Relaxed crystal structures

La2MgCo2 (Cmmm), relaxed in r2SCAN:
{"group": "Cmmm", "cell": {"a": 3.988, "b": 14.844, "c": 4.173}, "sites": [["La", "4i", 0, 0.1384, 0], ["Mg", "2c", 0.5, 0, 0.5], ["Co", "4j", 0, 0.2852, 0.5]]}

La2MgCo2 (P4/mbm), relaxed in r2SCAN:
{"group": "P4/mbm", "cell": {"a": 7.827, "c": 3.914}, "sites": [["La", "4h", 0.1815, 0.6815, 0.5], ["Co", "4g", 0.3974, 0.8974, 0], ["Mg", "2a", 0, 0, 0]]}

La2MgCo2 (Cmmm), relaxed in PBEsol:
{"group": "Cmmm", "cell": {"a": 3.973, "b": 14.291, "c": 4.05}, "sites": [["La", "4i", 0, 0.139, 0], ["Mg", "2c", 0.5, 0, 0.5], ["Co", "4j", 0, 0.2852, 0.5]]}

YCo2Ge2 (I4/mmm), no spin, relaxed in r2SCAN:
{"group": "I4/mmm", "cell": {"a": 3.923, "c": 10.084}, "sites": [["Y", "2a", 0, 0, 0], ["Co", "4d", 0, 0.5, 0.25], ["Ge", "4e", 0, 0, 0.3715]]}

Co2Ni2Cu (P-3m1), relaxed in r2SCAN:
{"group": "P-3m1", "cell": {"a": 2.477, "c": 10.122}, "sites": [["Co", "2d", "1/3", "2/3", 0.4032], ["Ni", "2d", "1/3", "2/3", 0.7949], ["Cu", "1a", 0, 0, 0]]}
